Relaxed structures from a DFT study of the reaction Si (adatom) + Ge (top layer) → Si (top layer) + Ge (adatom) (incorporation of an adatom) on clean Si(001)-2×1, with its top layer of Ge

They can include metastable forms and reference structures, such as a clean host or a free molecule. Learned potentials proposed many of the starting structures, and made any amorphous part.

A slab (Ge16H32Si97), relaxed in r2SCAN+rVV10 with the first 64 atoms held:
145
Lattice="15.3748 0 0 0 15.3748 0 0 0 25" pbc="T T F"
H 1.922 0.789 6
H 5.766 0.789 6
H 9.609 0.789 6
H 13.453 0.789 6
H 1.922 3.055 6
H 5.766 3.055 6
H 9.609 3.055 6
H 13.453 3.055 6
H 1.922 4.633 6
H 5.766 4.633 6
H 9.609 4.633 6
H 13.453 4.633 6
H 1.922 6.899 6
H 5.766 6.899 6
H 9.609 6.899 6
H 13.453 6.899 6
H 1.922 8.476 6
H 5.766 8.476 6
H 9.609 8.476 6
H 13.453 8.476 6
H 1.922 10.742 6
H 5.766 10.742 6
H 9.609 10.742 6
H 13.453 10.742 6
H 1.922 12.32 6
H 5.766 12.32 6
H 9.609 12.32 6
H 13.453 12.32 6
H 1.922 14.586 6
H 5.766 14.586 6
H 9.609 14.586 6
H 13.453 14.586 6
Si 1.922 1.922 6.968
Si 5.766 1.922 6.968
Si 9.609 1.922 6.968
Si 13.453 1.922 6.968
Si 1.922 5.766 6.968
Si 5.766 5.766 6.968
Si 9.609 5.766 6.968
Si 13.453 5.766 6.968
Si 1.922 9.609 6.968
Si 5.766 9.609 6.968
Si 9.609 9.609 6.968
Si 13.453 9.609 6.968
Si 1.922 13.453 6.968
Si 5.766 13.453 6.968
Si 9.609 13.453 6.968
Si 13.453 13.453 6.968
Si 0 1.922 8.327
Si 3.844 1.922 8.327
Si 7.687 1.922 8.327
Si 11.531 1.922 8.327
Si 0 5.766 8.327
Si 3.844 5.766 8.327
Si 7.687 5.766 8.327
Si 11.531 5.766 8.327
Si 0 9.609 8.327
Si 3.844 9.609 8.327
Si 7.687 9.609 8.327
Si 11.531 9.609 8.327
Si 0 13.453 8.327
Si 3.844 13.453 8.327
Si 7.687 13.453 8.327
Si 11.531 13.453 8.327
Si 3.859 0.003 9.688
Si 7.636 0.001 9.688
Si 11.547 -0.001 9.682
Si 15.336 0.006 9.695
Si 3.884 3.843 9.679
Si 7.693 3.834 9.665
Si 11.581 3.842 9.68
Si 15.359 3.841 9.681
Si 3.848 7.687 9.684
Si 7.646 7.696 9.67
Si 11.538 7.691 9.678
Si 15.32 7.689 9.685
Si 3.888 11.53 9.693
Si 7.661 11.526 9.696
Si 11.58 11.532 9.684
Si 15.371 11.53 9.694
Si 1.914 0.018 10.991
Si 9.635 3.844 10.964
Si 1.936 3.867 10.97
Si 1.889 7.706 10.974
Si 9.583 7.691 10.962
Si 1.95 11.519 10.996
Si 9.628 11.529 10.965
Si 9.59 15.372 10.963
Si 5.807 3.813 11.067
Si 13.473 3.844 11.111
Si 5.753 7.71 11.085
Si 13.416 7.701 11.106
Si 5.773 11.506 11.145
Si 13.476 11.536 11.116
Si 5.739 15.365 11.129
Si 13.43 15.373 11.118
Si 9.619 1.92 12.296
Si 1.947 1.964 12.33
Si 1.859 5.782 12.308
Si 9.592 5.769 12.296
Si 1.949 9.598 12.348
Si 9.602 9.608 12.305
Si 1.928 13.462 12.317
Si 9.61 13.452 12.3
Si 5.824 5.75 12.386
Si 5.791 1.925 12.514
Si 13.446 1.921 12.507
Si 13.409 5.774 12.485
Si 13.451 9.618 12.509
Si 5.765 13.44 12.525
Si 13.458 13.455 12.519
Si 5.728 9.58 12.562
Si 3.824 5.711 13.576
Si 0.068 1.797 13.786
Si 7.777 1.783 13.792
Si 3.814 2.022 13.829
Si 11.458 2.055 13.797
Si 11.436 5.647 13.782
Si 7.732 5.888 13.78
Si 15.371 5.963 13.781
Si 0.065 9.483 13.79
Si 7.749 9.465 13.796
Si 11.457 9.739 13.791
Si 3.777 13.291 13.815
Si 11.46 13.324 13.791
Si 0.079 13.582 13.804
Si 7.765 13.569 13.793
Si 3.734 9.595 13.885
Ge 10.6 -0.001 14.603
Ge 8.609 3.847 14.594
Ge 0.772 3.899 14.586
Ge 10.581 7.695 14.603
Ge 0.941 11.522 14.611
Ge 8.619 11.513 14.604
Ge 2.914 15.338 14.646
Ge 2.975 7.594 15.077
Ge 3.191 3.933 15.209
Ge 0.521 0.011 15.416
Ge 10.995 3.856 15.403
Ge 0.445 7.7 15.42
Ge 8.184 7.668 15.406
Ge 3.314 11.484 15.415
Ge 11.004 11.53 15.404
Ge 8.218 15.365 15.408
Si 4.507 5.925 15.858

A slab (Ge16H32Si97), relaxed in r2SCAN+rVV10 with the first 64 atoms held:
145
Lattice="15.3748 0 0 0 15.3748 0 0 0 25" pbc="T T F"
H 1.922 0.789 6
H 5.766 0.789 6
H 9.609 0.789 6
H 13.453 0.789 6
H 1.922 3.055 6
H 5.766 3.055 6
H 9.609 3.055 6
H 13.453 3.055 6
H 1.922 4.633 6
H 5.766 4.633 6
H 9.609 4.633 6
H 13.453 4.633 6
H 1.922 6.899 6
H 5.766 6.899 6
H 9.609 6.899 6
H 13.453 6.899 6
H 1.922 8.476 6
H 5.766 8.476 6
H 9.609 8.476 6
H 13.453 8.476 6
H 1.922 10.742 6
H 5.766 10.742 6
H 9.609 10.742 6
H 13.453 10.742 6
H 1.922 12.32 6
H 5.766 12.32 6
H 9.609 12.32 6
H 13.453 12.32 6
H 1.922 14.586 6
H 5.766 14.586 6
H 9.609 14.586 6
H 13.453 14.586 6
Si 1.922 1.922 6.968
Si 5.766 1.922 6.968
Si 9.609 1.922 6.968
Si 13.453 1.922 6.968
Si 1.922 5.766 6.968
Si 5.766 5.766 6.968
Si 9.609 5.766 6.968
Si 13.453 5.766 6.968
Si 1.922 9.609 6.968
Si 5.766 9.609 6.968
Si 9.609 9.609 6.968
Si 13.453 9.609 6.968
Si 1.922 13.453 6.968
Si 5.766 13.453 6.968
Si 9.609 13.453 6.968
Si 13.453 13.453 6.968
Si 0 1.922 8.327
Si 3.844 1.922 8.327
Si 7.687 1.922 8.327
Si 11.531 1.922 8.327
Si 0 5.766 8.327
Si 3.844 5.766 8.327
Si 7.687 5.766 8.327
Si 11.531 5.766 8.327
Si 0 9.609 8.327
Si 3.844 9.609 8.327
Si 7.687 9.609 8.327
Si 11.531 9.609 8.327
Si 0 13.453 8.327
Si 3.844 13.453 8.327
Si 7.687 13.453 8.327
Si 11.531 13.453 8.327
Si 3.895 -0.001 9.688
Si 15.359 0.001 9.682
Si 3.871 3.849 9.696
Si 7.644 3.845 9.694
Si 11.536 3.845 9.694
Si 15.327 3.843 9.684
Si 3.885 7.679 9.67
Si 7.683 7.688 9.684
Si 11.586 7.686 9.684
Si 15.368 7.684 9.678
Si 3.839 11.541 9.665
Si 7.647 11.531 9.68
Si 11.548 11.534 9.681
Si 15.326 11.533 9.68
Si 7.672 15.371 9.688
Si 11.57 15.369 9.695
Si 1.941 0.003 10.963
Si 1.904 3.847 10.964
Si 9.582 3.855 10.997
Si 1.947 7.685 10.962
Si 9.641 7.667 10.974
Si 1.896 11.532 10.965
Si 9.596 11.507 10.97
Si 9.618 15.357 10.991
Si 5.792 0.01 11.129
Si 13.476 0.002 11.118
Si 13.431 3.839 11.116
Si 5.759 3.869 11.145
Si 5.777 7.664 11.085
Si 13.49 7.674 11.106
Si 13.434 11.53 11.111
Si 5.725 11.562 11.067
Si 1.921 1.924 12.298
Si 9.604 1.913 12.317
Si 1.928 5.767 12.305
Si 9.583 5.777 12.348
Si 1.939 9.608 12.296
Si 9.671 9.591 12.307
Si 9.584 13.411 12.33
Si 1.913 13.455 12.298
Si 5.706 9.625 12.385
Si 5.766 1.934 12.526
Si 13.448 1.919 12.519
Si 13.455 5.756 12.509
Si 13.495 9.599 12.485
Si 5.741 13.45 12.515
Si 13.46 13.454 12.508
Si 5.802 5.795 12.562
Si 7.707 9.661 13.575
Si 3.765 1.806 13.793
Si 11.453 1.794 13.804
Si 0.072 2.048 13.79
Si 7.755 2.085 13.816
Si 0.074 5.633 13.791
Si 3.781 5.911 13.796
Si 11.466 5.892 13.789
Si 11.533 9.413 13.782
Si 3.798 9.488 13.779
Si 0.095 9.725 13.781
Si 0.072 13.317 13.799
Si 7.719 13.355 13.829
Si 3.755 13.592 13.794
Si 11.463 13.578 13.786
Si 7.797 5.781 13.886
Ge 8.62 0.038 14.646
Ge 2.91 3.862 14.606
Ge 10.59 3.853 14.613
Ge 0.953 7.677 14.603
Ge 2.923 11.529 14.597
Ge 10.761 11.477 14.588
Ge 0.932 15.372 14.605
Ge 8.558 7.781 15.079
Ge 8.343 11.442 15.205
Ge 3.316 0.011 15.41
Ge 0.524 3.841 15.403
Ge 8.217 3.891 15.415
Ge 3.347 7.708 15.406
Ge 11.089 7.673 15.42
Ge 0.535 11.514 15.405
Ge 11.013 15.365 15.415
Si 7.028 9.455 15.859

A slab (Ge16H32Si97), relaxed in r2SCAN+rVV10 with the first 64 atoms held:
145
Lattice="15.3748 0 0 0 15.3748 0 0 0 25" pbc="T T F"
H 1.922 0.789 6
H 5.766 0.789 6
H 9.609 0.789 6
H 13.453 0.789 6
H 1.922 3.055 6
H 5.766 3.055 6
H 9.609 3.055 6
H 13.453 3.055 6
H 1.922 4.633 6
H 5.766 4.633 6
H 9.609 4.633 6
H 13.453 4.633 6
H 1.922 6.899 6
H 5.766 6.899 6
H 9.609 6.899 6
H 13.453 6.899 6
H 1.922 8.476 6
H 5.766 8.476 6
H 9.609 8.476 6
H 13.453 8.476 6
H 1.922 10.742 6
H 5.766 10.742 6
H 9.609 10.742 6
H 13.453 10.742 6
H 1.922 12.32 6
H 5.766 12.32 6
H 9.609 12.32 6
H 13.453 12.32 6
H 1.922 14.586 6
H 5.766 14.586 6
H 9.609 14.586 6
H 13.453 14.586 6
Si 1.922 1.922 6.968
Si 5.766 1.922 6.968
Si 9.609 1.922 6.968
Si 13.453 1.922 6.968
Si 1.922 5.766 6.968
Si 5.766 5.766 6.968
Si 9.609 5.766 6.968
Si 13.453 5.766 6.968
Si 1.922 9.609 6.968
Si 5.766 9.609 6.968
Si 9.609 9.609 6.968
Si 13.453 9.609 6.968
Si 1.922 13.453 6.968
Si 5.766 13.453 6.968
Si 9.609 13.453 6.968
Si 13.453 13.453 6.968
Si 0 1.922 8.327
Si 3.844 1.922 8.327
Si 7.687 1.922 8.327
Si 11.531 1.922 8.327
Si 0 5.766 8.327
Si 3.844 5.766 8.327
Si 7.687 5.766 8.327
Si 11.531 5.766 8.327
Si 0 9.609 8.327
Si 3.844 9.609 8.327
Si 7.687 9.609 8.327
Si 11.531 9.609 8.327
Si 0 13.453 8.327
Si 3.844 13.453 8.327
Si 7.687 13.453 8.327
Si 11.531 13.453 8.327
Si 3.86 0 9.687
Si 7.638 0 9.687
Si 11.542 0 9.686
Si 15.322 0 9.687
Si 3.89 3.841 9.681
Si 7.685 3.846 9.69
Si 11.571 3.843 9.687
Si 15.363 3.844 9.683
Si 3.855 7.687 9.682
Si 7.63 7.687 9.678
Si 11.552 7.687 9.674
Si 15.327 7.687 9.681
Si 3.89 11.533 9.681
Si 7.686 11.529 9.691
Si 11.571 11.531 9.687
Si 15.364 11.532 9.683
Si 9.59 7.688 10.936
Si 1.9 0.001 10.963
Si 9.587 0 10.972
Si 1.944 3.847 10.969
Si 9.636 3.869 10.998
Si 1.898 7.688 10.964
Si 1.944 11.53 10.969
Si 9.637 11.507 10.999
Si 5.745 -0.001 11.127
Si 13.424 0 11.125
Si 5.788 3.831 11.103
Si 13.472 3.831 11.107
Si 5.737 7.687 11.114
Si 13.432 7.687 11.113
Si 5.789 11.543 11.104
Si 13.473 11.543 11.106
Si 1.922 1.922 12.301
Si 9.614 1.927 12.311
Si 1.914 5.771 12.306
Si 9.631 5.818 12.317
Si 1.914 9.605 12.305
Si 9.631 9.558 12.319
Si 9.614 13.449 12.312
Si 1.923 13.455 12.301
Si 5.771 1.923 12.522
Si 13.452 1.922 12.52
Si 5.748 5.747 12.487
Si 13.447 5.752 12.492
Si 5.748 9.626 12.488
Si 13.448 9.623 12.492
Si 5.771 13.45 12.521
Si 13.452 13.452 12.52
Si 7.746 5.868 13.745
Si 7.745 9.502 13.747
Si 0.074 1.791 13.793
Si 7.767 1.792 13.808
Si 3.77 2.051 13.793
Si 11.459 2.062 13.806
Si 3.772 5.638 13.79
Si 11.458 5.744 13.809
Si 0.055 5.894 13.791
Si 0.056 9.478 13.791
Si 11.458 9.632 13.808
Si 3.771 9.735 13.79
Si 3.771 13.322 13.794
Si 11.46 13.314 13.806
Si 0.075 13.579 13.792
Si 7.768 13.577 13.808
Ge 2.911 -0.001 14.604
Ge 10.603 0 14.626
Ge 0.93 3.845 14.6
Ge 8.652 3.843 14.603
Ge 2.922 7.686 14.612
Ge 0.93 11.525 14.601
Ge 8.652 11.526 14.604
Si 12.424 7.689 15.138
Ge 10.191 7.687 15.303
Ge 3.311 3.846 15.402
Ge 11.03 3.897 15.388
Ge 0.5 7.686 15.413
Ge 7.745 7.683 15.405
Ge 3.312 11.527 15.403
Ge 11.03 11.479 15.386
Ge 0.527 15.372 15.408
Ge 8.214 15.372 15.419

A slab (Ge16H32Si97), relaxed in r2SCAN+rVV10 with the first 64 atoms held:
145
Lattice="15.3748 0 0 0 15.3748 0 0 0 25" pbc="T T F"
H 1.922 0.789 6
H 5.766 0.789 6
H 9.609 0.789 6
H 13.453 0.789 6
H 1.922 3.055 6
H 5.766 3.055 6
H 9.609 3.055 6
H 13.453 3.055 6
H 1.922 4.633 6
H 5.766 4.633 6
H 9.609 4.633 6
H 13.453 4.633 6
H 1.922 6.899 6
H 5.766 6.899 6
H 9.609 6.899 6
H 13.453 6.899 6
H 1.922 8.476 6
H 5.766 8.476 6
H 9.609 8.476 6
H 13.453 8.476 6
H 1.922 10.742 6
H 5.766 10.742 6
H 9.609 10.742 6
H 13.453 10.742 6
H 1.922 12.32 6
H 5.766 12.32 6
H 9.609 12.32 6
H 13.453 12.32 6
H 1.922 14.586 6
H 5.766 14.586 6
H 9.609 14.586 6
H 13.453 14.586 6
Si 1.922 1.922 6.968
Si 5.766 1.922 6.968
Si 9.609 1.922 6.968
Si 13.453 1.922 6.968
Si 1.922 5.766 6.968
Si 5.766 5.766 6.968
Si 9.609 5.766 6.968
Si 13.453 5.766 6.968
Si 1.922 9.609 6.968
Si 5.766 9.609 6.968
Si 9.609 9.609 6.968
Si 13.453 9.609 6.968
Si 1.922 13.453 6.968
Si 5.766 13.453 6.968
Si 9.609 13.453 6.968
Si 13.453 13.453 6.968
Si 0 1.922 8.327
Si 3.844 1.922 8.327
Si 7.687 1.922 8.327
Si 11.531 1.922 8.327
Si 0 5.766 8.327
Si 3.844 5.766 8.327
Si 7.687 5.766 8.327
Si 11.531 5.766 8.327
Si 0 9.609 8.327
Si 3.844 9.609 8.327
Si 7.687 9.609 8.327
Si 11.531 9.609 8.327
Si 0 13.453 8.327
Si 3.844 13.453 8.327
Si 7.687 13.453 8.327
Si 11.531 13.453 8.327
Si 3.865 0.001 9.689
Si 7.644 0.001 9.691
Si 11.542 0.001 9.689
Si 3.884 3.839 9.676
Si 7.674 3.842 9.682
Si 11.573 3.845 9.688
Si 15.359 3.842 9.679
Si 3.854 7.69 9.684
Si 7.645 7.688 9.687
Si 11.549 7.687 9.682
Si 15.32 7.689 9.686
Si 3.892 11.531 9.684
Si 7.671 11.534 9.677
Si 11.584 11.532 9.681
Si 15.356 11.528 9.688
Si 15.33 15.372 9.679
Si 9.628 11.537 10.948
Si 1.904 -0.001 10.963
Si 9.588 0.016 10.986
Si 1.939 3.842 10.961
Si 9.622 3.863 10.975
Si 1.895 7.688 10.965
Si 9.597 7.692 10.968
Si 1.942 11.53 10.965
Si 5.752 0.002 11.132
Si 5.779 3.822 11.096
Si 13.477 3.836 11.11
Si 5.744 7.689 11.113
Si 13.425 7.684 11.127
Si 5.79 11.536 11.115
Si 13.471 11.519 11.13
Si 13.438 15.363 11.108
Si 1.929 1.921 12.299
Si 9.623 1.95 12.327
Si 1.909 5.763 12.297
Si 9.629 5.786 12.313
Si 1.916 9.609 12.304
Si 9.643 9.619 12.282
Si 1.927 13.452 12.3
Si 9.625 13.45 12.303
Si 5.78 1.928 12.531
Si 13.471 1.906 12.494
Si 5.719 5.744 12.468
Si 13.445 5.75 12.507
Si 5.754 9.614 12.511
Si 13.426 9.601 12.541
Si 5.774 13.45 12.523
Si 13.459 13.448 12.512
Si 7.707 5.822 13.72
Si 7.785 9.602 13.746
Si 0.079 1.783 13.786
Si 7.778 1.834 13.83
Si 11.499 2.046 13.786
Si 3.774 2.053 13.794
Si 3.754 5.629 13.787
Si 11.453 5.666 13.788
Si 0.061 5.886 13.787
Si 0.063 9.474 13.798
Si 3.764 9.74 13.799
Si 11.407 9.724 13.819
Si 3.774 13.323 13.795
Si 11.473 13.319 13.799
Si 0.079 13.576 13.79
Si 7.777 13.591 13.799
Ge 2.913 0 14.602
Ge 10.625 0.005 14.588
Ge 0.927 3.837 14.598
Ge 2.905 7.684 14.6
Ge 0.931 11.523 14.606
Ge 8.679 3.874 14.669
Ge 8.696 11.586 14.652
Ge 11.01 7.684 15.026
Ge 8.133 7.687 15.137
Ge 8.25 0.012 15.398
Ge 3.308 3.842 15.408
Ge 11.084 3.856 15.415
Ge 0.522 7.676 15.405
Ge 3.315 11.533 15.412
Ge 11.072 11.532 15.442
Ge 0.531 15.369 15.404
Si 9.656 6.561 16.556

A slab (Ge16H32Si97), relaxed in r2SCAN+rVV10 with the first 64 atoms held:
145
Lattice="15.3748 0 0 0 15.3748 0 0 0 25" pbc="T T F"
H 1.922 0.789 6
H 5.766 0.789 6
H 9.609 0.789 6
H 13.453 0.789 6
H 1.922 3.055 6
H 5.766 3.055 6
H 9.609 3.055 6
H 13.453 3.055 6
H 1.922 4.633 6
H 5.766 4.633 6
H 9.609 4.633 6
H 13.453 4.633 6
H 1.922 6.899 6
H 5.766 6.899 6
H 9.609 6.899 6
H 13.453 6.899 6
H 1.922 8.476 6
H 5.766 8.476 6
H 9.609 8.476 6
H 13.453 8.476 6
H 1.922 10.742 6
H 5.766 10.742 6
H 9.609 10.742 6
H 13.453 10.742 6
H 1.922 12.32 6
H 5.766 12.32 6
H 9.609 12.32 6
H 13.453 12.32 6
H 1.922 14.586 6
H 5.766 14.586 6
H 9.609 14.586 6
H 13.453 14.586 6
Si 1.922 1.922 6.968
Si 5.766 1.922 6.968
Si 9.609 1.922 6.968
Si 13.453 1.922 6.968
Si 1.922 5.766 6.968
Si 5.766 5.766 6.968
Si 9.609 5.766 6.968
Si 13.453 5.766 6.968
Si 1.922 9.609 6.968
Si 5.766 9.609 6.968
Si 9.609 9.609 6.968
Si 13.453 9.609 6.968
Si 1.922 13.453 6.968
Si 5.766 13.453 6.968
Si 9.609 13.453 6.968
Si 13.453 13.453 6.968
Si 0 1.922 8.327
Si 3.844 1.922 8.327
Si 7.687 1.922 8.327
Si 11.531 1.922 8.327
Si 0 5.766 8.327
Si 3.844 5.766 8.327
Si 7.687 5.766 8.327
Si 11.531 5.766 8.327
Si 0 9.609 8.327
Si 3.844 9.609 8.327
Si 7.687 9.609 8.327
Si 11.531 9.609 8.327
Si 0 13.453 8.327
Si 3.844 13.453 8.327
Si 7.687 13.453 8.327
Si 11.531 13.453 8.327
Si 3.893 0.001 9.685
Si 7.682 -0.001 9.694
Si 11.575 -0.001 9.693
Si 3.861 3.844 9.683
Si 7.646 3.848 9.693
Si 11.545 3.847 9.688
Si 15.324 3.844 9.687
Si 0.004 7.678 9.667
Si 3.892 7.686 9.678
Si 7.671 7.685 9.681
Si 11.574 7.687 9.678
Si 3.853 11.534 9.679
Si 7.632 11.532 9.684
Si 11.536 11.53 9.684
Si 15.331 11.538 9.672
Si 15.349 15.37 9.695
Si 1.902 3.842 10.962
Si 9.596 3.858 10.986
Si 1.947 7.687 10.964
Si 9.627 7.709 10.965
Si 1.897 11.535 10.961
Si 9.577 11.552 10.971
Si 1.941 15.372 10.964
Si 9.636 15.364 10.995
Si 5.789 0.005 11.117
Si 5.744 3.844 11.121
Si 13.426 3.833 11.127
Si 5.783 7.688 11.108
Si 13.492 7.658 11.072
Si 5.732 11.542 11.111
Si 13.439 11.551 11.091
Si 13.461 15.35 11.143
Si 1.923 1.921 12.298
Si 9.614 1.93 12.318
Si 1.931 5.764 12.298
Si 9.63 5.803 12.321
Si 1.908 9.613 12.293
Si 9.542 9.627 12.3
Si 9.637 13.442 12.345
Si 1.917 13.452 12.306
Si 13.503 9.591 12.401
Si 5.773 1.925 12.521
Si 13.453 1.909 12.524
Si 5.761 5.771 12.509
Si 13.478 5.767 12.513
Si 5.727 9.613 12.488
Si 5.767 13.462 12.512
Si 13.417 13.426 12.561
Si 11.492 9.559 13.584
Si 3.772 1.795 13.791
Si 11.466 1.756 13.815
Si 0.078 2.037 13.792
Si 7.767 2.06 13.809
Si 0.089 5.624 13.794
Si 7.758 5.68 13.797
Si 3.772 5.9 13.798
Si 11.494 5.852 13.814
Si 3.75 9.49 13.782
Si 0.05 9.728 13.776
Si 7.689 9.771 13.793
Si 0.063 13.308 13.796
Si 7.758 13.327 13.791
Si 3.771 13.584 13.792
Si 11.422 13.443 13.88
Si 8.505 7.745 14.493
Ge 2.913 3.845 14.605
Ge 10.603 3.801 14.642
Ge 0.925 7.687 14.594
Ge 2.896 11.538 14.605
Ge 0.933 15.356 14.605
Ge 8.631 15.372 14.613
Ge 10.672 11.451 15.078
Ge 10.835 7.756 15.179
Ge 3.318 0.001 15.404
Ge 0.529 3.831 15.409
Ge 8.212 3.873 15.417
Ge 3.308 7.701 15.403
Ge 0.499 11.51 15.404
Ge 8.143 11.534 15.416
Ge 11.004 15.327 15.412
Ge 12.243 9.754 15.949

A slab (Ge16H32Si97), relaxed in r2SCAN+rVV10 with the first 64 atoms held:
145
Lattice="15.3748 0 0 0 15.3748 0 0 0 25" pbc="T T F"
H 1.922 0.789 6
H 5.766 0.789 6
H 9.609 0.789 6
H 13.453 0.789 6
H 1.922 3.055 6
H 5.766 3.055 6
H 9.609 3.055 6
H 13.453 3.055 6
H 1.922 4.633 6
H 5.766 4.633 6
H 9.609 4.633 6
H 13.453 4.633 6
H 1.922 6.899 6
H 5.766 6.899 6
H 9.609 6.899 6
H 13.453 6.899 6
H 1.922 8.476 6
H 5.766 8.476 6
H 9.609 8.476 6
H 13.453 8.476 6
H 1.922 10.742 6
H 5.766 10.742 6
H 9.609 10.742 6
H 13.453 10.742 6
H 1.922 12.32 6
H 5.766 12.32 6
H 9.609 12.32 6
H 13.453 12.32 6
H 1.922 14.586 6
H 5.766 14.586 6
H 9.609 14.586 6
H 13.453 14.586 6
Si 1.922 1.922 6.968
Si 5.766 1.922 6.968
Si 9.609 1.922 6.968
Si 13.453 1.922 6.968
Si 1.922 5.766 6.968
Si 5.766 5.766 6.968
Si 9.609 5.766 6.968
Si 13.453 5.766 6.968
Si 1.922 9.609 6.968
Si 5.766 9.609 6.968
Si 9.609 9.609 6.968
Si 13.453 9.609 6.968
Si 1.922 13.453 6.968
Si 5.766 13.453 6.968
Si 9.609 13.453 6.968
Si 13.453 13.453 6.968
Si 0 1.922 8.327
Si 3.844 1.922 8.327
Si 7.687 1.922 8.327
Si 11.531 1.922 8.327
Si 0 5.766 8.327
Si 3.844 5.766 8.327
Si 7.687 5.766 8.327
Si 11.531 5.766 8.327
Si 0 9.609 8.327
Si 3.844 9.609 8.327
Si 7.687 9.609 8.327
Si 11.531 9.609 8.327
Si 0 13.453 8.327
Si 3.844 13.453 8.327
Si 7.687 13.453 8.327
Si 11.531 13.453 8.327
Si 7.643 -0.001 9.695
Si 11.534 -0.001 9.695
Si 15.326 0.001 9.684
Si 3.896 3.845 9.688
Si 7.672 3.847 9.688
Si 11.573 3.849 9.694
Si 15.36 3.843 9.683
Si 3.839 7.678 9.666
Si 7.645 7.687 9.68
Si 11.548 7.684 9.681
Si 15.326 7.685 9.68
Si 3.884 11.539 9.671
Si 7.678 11.531 9.682
Si 11.587 11.533 9.683
Si 15.366 11.534 9.678
Si 3.87 15.37 9.696
Si 1.943 3.842 10.963
Si 9.62 3.857 10.986
Si 1.896 7.688 10.964
Si 9.595 7.706 10.967
Si 1.946 11.536 10.961
Si 9.639 11.562 10.964
Si 1.902 15.373 10.964
Si 9.581 15.361 10.999
Si 13.429 0.002 11.116
Si 5.794 3.835 11.129
Si 13.476 3.84 11.12
Si 5.725 7.659 11.072
Si 13.434 7.685 11.111
Si 13.488 11.543 11.11
Si 5.776 11.556 11.087
Si 5.758 15.351 11.145
Si 1.921 1.921 12.299
Si 9.604 1.93 12.315
Si 1.916 5.765 12.298
Si 9.586 5.801 12.329
Si 1.937 9.614 12.294
Si 9.678 9.636 12.283
Si 1.926 13.452 12.305
Si 5.71 9.597 12.394
Si 9.577 13.441 12.354
Si 5.767 1.911 12.525
Si 13.448 1.921 12.52
Si 5.744 5.77 12.516
Si 13.461 5.763 12.511
Si 13.493 9.613 12.488
Si 13.451 13.46 12.513
Si 5.801 13.426 12.562
Si 7.723 9.563 13.564
Si 0.072 1.79 13.792
Si 7.757 1.764 13.813
Si 3.766 2.039 13.793
Si 11.451 2.041 13.803
Si 3.757 5.628 13.794
Si 11.464 5.628 13.792
Si 0.076 5.896 13.798
Si 7.719 5.873 13.835
Si 0.095 9.487 13.782
Si 3.795 9.734 13.778
Si 11.52 9.801 13.77
Si 3.779 13.309 13.794
Si 11.462 13.317 13.793
Si 0.072 13.581 13.791
Si 7.79 13.429 13.889
Ge 0.934 3.84 14.603
Ge 2.925 7.691 14.596
Ge 10.729 7.732 14.558
Ge 0.948 11.536 14.605
Ge 2.911 15.358 14.604
Ge 10.586 15.358 14.61
Ge 8.619 3.812 14.651
Si 8.356 7.8 15.064
Ge 8.542 11.42 15.074
Ge 3.316 3.833 15.408
Ge 11.013 3.842 15.416
Ge 0.54 7.698 15.402
Ge 3.343 11.513 15.405
Ge 11.07 11.53 15.418
Ge 8.216 15.328 15.408
Ge 0.528 15.371 15.404
Ge 7.007 9.676 15.96
